Relaxed surfaces of ZrFeCo (Imma)

Miller indices refer to the conventional cell with roughly a = 5.0 Å, b = 5.0 Å, c = 7.0 Å. A slab's termination, or an adsorbate's site, needn't be the most stable one. Unless it was free, the lattice is the bulk crystal's, which may come from another functional.

A (101) slab (12 Co, 12 Fe and 12 Zr atoms, net moment 35.8 μB), relaxed in r2SCAN with the first 16 atoms held:
36
Lattice="4.9463 0 0 -0.0786 8.5214 0 0 0 27.3382" pbc="T T F"
Zr 3.764 2.088 11.613
Zr 1.252 6.349 11.613
Co 1.288 3.503 12.136
Co 3.722 7.763 12.136
Zr 1.324 0.656 12.66
Zr 3.758 4.917 12.66
Fe 3.871 0.614 14.192
Fe 0.142 2.744 14.192
Co 2.615 2.744 14.192
Fe 1.359 4.875 14.192
Co 0.103 7.005 14.192
Fe 2.576 7.005 14.192
Zr 1.472 0.572 15.725
Zr 3.906 4.832 15.725
Co 3.943 1.986 16.249
Co 1.43 6.247 16.249
Zr 3.542 7.885 7.689
Co 1.184 0.625 8.142
Co 3.534 5.193 8.14
Zr 3.819 2.384 8.517
Zr 1.063 6.111 8.545
Fe 1.279 2.138 10.092
Co -0.029 4.231 10.103
Fe 2.447 4.238 10.105
Fe 3.652 6.397 10.123
Fe -0.046 8.515 10.081
Co 2.437 8.504 10.054
Zr 3.907 7.656 16.698
Zr 1.484 3.383 17.03
Fe 2.753 1.186 18.243
Co 0.264 1.118 18.285
Fe 3.989 3.349 18.297
Fe 0.327 5.544 18.255
Co 2.873 5.58 18.274
Fe 1.495 7.63 18.269
Zr 3.967 7.614 19.664

A (101) slab (6 Co, 6 Fe and 6 Zr atoms, net moment 17.8 μB), relaxed in r2SCAN with the first 6 atoms held:
18
Lattice="4.9068 0 0 -2.4534 4.295 0 0 0 25.8052" pbc="T T F"
Co 1.227 0.91 11.613
Fe 0 3.057 11.613
Fe 2.453 3.057 11.613
Zr 3.68 0.995 13.146
Co 1.227 2.438 13.669
Zr -1.227 3.882 14.192
Fe 0.006 0.027 7.583
Fe 2.447 0.027 7.583
Co 3.68 2.074 7.69
Zr 1.227 2.226 8.903
Co -1.227 3.71 9.577
Zr 3.68 0.834 10.089
Fe 0.005 1.807 15.726
Fe 2.449 1.807 15.726
Co 1.227 3.942 15.742
Zr -1.227 4.027 17.231
Co 3.68 1.244 17.753
Zr 1.227 2.6 18.231

A (103) slab (20 Co, 20 Fe and 20 Zr atoms, net moment 61 μB), relaxed in r2SCAN:
60
Lattice="4.9068 0 0 0 16.8485 0 0 0 25.4841" pbc="T T F"
Co 3.68 14.213 7.86
Zr 1.227 1.099 8.247
Zr 3.68 9.601 8.277
Co 1.227 7.97 8.645
Co 3.68 16.44 8.552
Fe 2.455 3.743 8.651
Fe 4.905 3.743 8.651
Zr 3.68 6.489 8.732
Fe 0.005 12.184 8.665
Fe 2.448 12.184 8.665
Zr 1.227 14.854 8.707
Co 3.68 1.846 9.518
Co 1.227 10.309 9.553
Zr 1.227 5.738 10.356
Zr 3.68 14.159 10.413
Fe 0.022 0.007 10.636
Fe 2.432 0.007 10.636
Co 3.68 4.204 10.628
Fe 2.47 8.435 10.612
Fe 4.89 8.435 10.612
Co 1.227 12.625 10.694
Zr 1.227 2.681 10.886
Zr 3.68 11.1 10.95
Co 3.68 6.553 11.62
Co 1.227 14.977 11.668
Zr 3.68 1.969 12.496
Zr 1.227 10.393 12.532
Co 1.227 0.464 12.742
Fe 0 4.676 12.71
Fe 2.453 4.676 12.71
Co 3.68 8.888 12.742
Fe 0 13.1 12.774
Fe 2.453 13.1 12.774
Zr 1.227 7.383 12.952
Zr 3.68 15.807 12.989
Co 1.227 2.799 13.816
Co 3.68 11.223 13.864
Zr 3.68 6.676 14.534
Zr 1.227 15.095 14.598
Fe 0.022 0.921 14.848
Fe 2.432 0.921 14.848
Co 1.227 5.151 14.791
Fe 2.47 9.341 14.872
Fe 4.89 9.341 14.872
Co 3.68 13.572 14.856
Zr 3.68 3.617 15.071
Zr 1.227 12.038 15.128
Co 1.227 7.467 15.931
Co 3.68 15.93 15.966
Zr 1.227 2.922 16.777
Fe 0.005 5.592 16.819
Fe 2.448 5.592 16.819
Co 1.227 9.806 16.839
Zr 3.68 11.287 16.752
Fe 2.455 14.033 16.833
Fe 4.905 14.033 16.833
Co 3.68 1.336 16.932
Zr 3.68 8.175 17.207
Zr 1.227 16.677 17.237
Co 3.68 3.563 17.624

A (211) slab (20 Co, 20 Fe and 20 Zr atoms, net moment 61.3 μB), relaxed in r2SCAN:
60
Lattice="4.9463 0 0 0.2055 16.2462 0 0 0 25.786" pbc="T T F"
Fe 3.82 14.387 7.654
Zr 3.56 2.312 8.249
Zr 1.334 10.681 8.258
Co 3.914 12.228 8.602
Co 1.219 3.92 8.659
Fe 2.559 8.097 8.657
Fe 0.225 16.182 8.709
Co 2.73 16.173 8.727
Zr 3.651 5.392 8.827
Co 0.17 8.191 8.792
Zr 1.34 13.663 8.815
Fe 3.778 10.01 9.631
Fe 1.166 1.773 9.686
Zr 1.148 6.245 10.42
Zr 3.773 14.353 10.518
Fe 2.394 3.639 10.707
Co 4.838 3.665 10.678
Co 3.686 7.728 10.701
Co 2.495 11.807 10.699
Fe 5.001 11.803 10.73
Co 1.323 15.833 10.83
Zr 1.294 9.255 10.985
Zr 3.637 1.098 11.073
Fe 3.613 5.494 11.754
Fe 1.263 13.626 11.827
Zr 3.723 9.959 12.611
Zr 1.127 1.821 12.665
Fe 4.87 7.348 12.843
Co 2.395 7.36 12.813
Co 3.58 3.287 12.893
Co 1.209 11.41 12.893
Fe 2.495 15.472 12.943
Co 4.97 15.46 12.973
Zr 1.086 4.753 13.121
Zr 3.642 12.861 13.175
Fe 3.546 1.079 14.032
Fe 1.155 9.194 13.959
Zr 3.523 5.476 14.713
Zr 1.125 13.565 14.801
Co 1.096 6.987 14.956
Co 2.322 2.909 15.108
Fe 4.766 2.935 15.079
Fe 2.364 11.017 15.056
Co 4.869 11.013 15.087
Co 3.679 15.093 15.085
Zr 3.592 8.467 15.268
Zr 1.065 0.329 15.366
Fe 1.047 4.801 16.1
Fe 3.587 12.81 16.155
Zr 3.508 1.181 16.959
Zr 1.079 9.157 16.971
Co 2.249 14.629 16.994
Co 0.994 2.654 17.127
Fe 2.194 6.638 17.077
Co 4.635 6.647 17.059
Fe 4.806 14.723 17.129
Co 3.451 10.592 17.184
Zr 3.6 4.262 17.537
Zr 1.085 12.139 17.528
Fe 3.545 8.433 18.132

A (301) slab (28 Co, 28 Fe and 28 Zr atoms, net moment 84.1 μB), relaxed in r2SCAN:
84
Lattice="4.9068 0 0 0 21.3073 0 0 0 26.6062" pbc="T T F"
Co 3.68 1.003 7.738
Zr 3.68 5.559 7.948
Zr 1.227 16.176 7.883
Fe 2.466 2.917 8.464
Fe 4.894 2.917 8.464
Fe 0.003 13.549 8.488
Fe 2.451 13.549 8.488
Co 3.68 8.202 8.596
Co 1.227 18.853 8.566
Zr 1.227 0.346 8.872
Zr 3.68 10.926 8.892
Co 3.68 15.5 9.117
Co 1.227 4.805 9.194
Zr 1.227 8.965 9.205
Zr 3.68 19.773 9.217
Co 1.227 11.927 9.856
Co 3.68 1.386 10.028
Fe 0.012 6.69 10.118
Fe 2.441 6.69 10.118
Fe 2.463 17.384 10.051
Fe 4.897 17.384 10.051
Zr 1.227 14.889 10.625
Zr 3.68 4.244 10.701
Co 1.227 19.381 10.844
Co 3.68 8.693 10.873
Zr 3.68 13.151 10.966
Zr 1.227 2.533 11.056
Fe 2.457 0.016 11.611
Fe 4.903 0.016 11.611
Fe 0.004 10.648 11.57
Fe 2.449 10.648 11.57
Co 1.227 5.326 11.737
Co 3.68 15.995 11.652
Zr 1.227 8.175 12.249
Zr 3.68 18.846 12.219
Co 1.227 12.61 12.401
Co 3.68 1.985 12.486
Zr 1.227 17.158 12.716
Zr 3.68 6.498 12.791
Co 3.68 9.289 13.303
Fe 0 14.607 13.252
Fe 2.454 14.607 13.252
Co 1.227 19.943 13.303
Fe 0 3.971 13.354
Fe 2.454 3.971 13.354
Zr 3.68 12.079 13.815
Zr 1.227 1.42 13.89
Co 3.68 16.593 14.121
Co 1.227 5.967 14.205
Zr 1.227 10.402 14.357
Zr 3.68 21.039 14.387
Co 1.227 13.252 14.87
Co 3.68 2.582 14.954
Fe 0.004 7.929 15.036
Fe 2.449 7.929 15.036
Fe 2.457 18.562 14.995
Fe 4.903 18.562 14.995
Zr 3.68 5.427 15.64
Zr 1.227 16.045 15.55
Co 3.68 9.884 15.733
Co 1.227 20.504 15.762
Zr 3.68 14.333 15.906
Zr 1.227 3.688 15.981
Fe 0.012 11.888 16.488
Fe 2.441 11.888 16.488
Fe 2.463 1.194 16.555
Fe 4.897 1.194 16.555
Co 3.68 17.192 16.578
Co 1.227 6.65 16.75
Zr 1.227 9.613 17.401
Co 1.227 13.772 17.412
Zr 3.68 20.112 17.39
Co 3.68 3.078 17.489
Zr 3.68 7.652 17.715
Zr 1.227 18.232 17.734
Co 3.68 10.376 18.01
Co 1.227 21.032 18.04
Fe 0.003 5.029 18.118
Fe 2.451 5.029 18.118
Fe 2.466 15.661 18.142
Fe 4.894 15.661 18.142
Zr 1.227 2.402 18.724
Zr 3.68 13.019 18.658
Co 3.68 17.575 18.868

A (100) slab (10 Co, 10 Fe and 10 Zr atoms, net moment 30.2 μB), relaxed in r2SCAN with the first 12 atoms held:
30
Lattice="4.9068 0 0 0 6.894 0 0 0 26.5302" pbc="T T F"
Zr 1.227 0.877 11.343
Fe 0 3.447 11.343
Fe 2.453 3.447 11.343
Zr 3.68 6.017 11.343
Co 3.68 1.723 12.625
Co 1.227 5.17 12.625
Fe 0 0 13.906
Fe 2.453 0 13.906
Zr 1.227 2.57 13.906
Zr 3.68 4.324 13.906
Co 3.68 1.723 15.187
Co 1.227 5.17 15.187
Co 3.68 1.678 7.744
Co 1.227 5.216 7.744
Zr 1.227 2.531 8.724
Zr 3.68 4.363 8.724
Fe 0 0 8.86
Fe 2.453 0 8.86
Co 3.68 1.754 10.096
Co 1.227 5.14 10.096
Zr 1.227 0.878 16.431
Zr 3.68 6.015 16.431
Fe 0 3.447 16.47
Fe 2.453 3.447 16.47
Co 3.68 1.796 17.818
Co 1.227 5.098 17.818
Fe 0 0 18.794
Fe 2.453 0 18.794
Zr 1.227 2.499 18.978
Zr 3.68 4.395 18.978
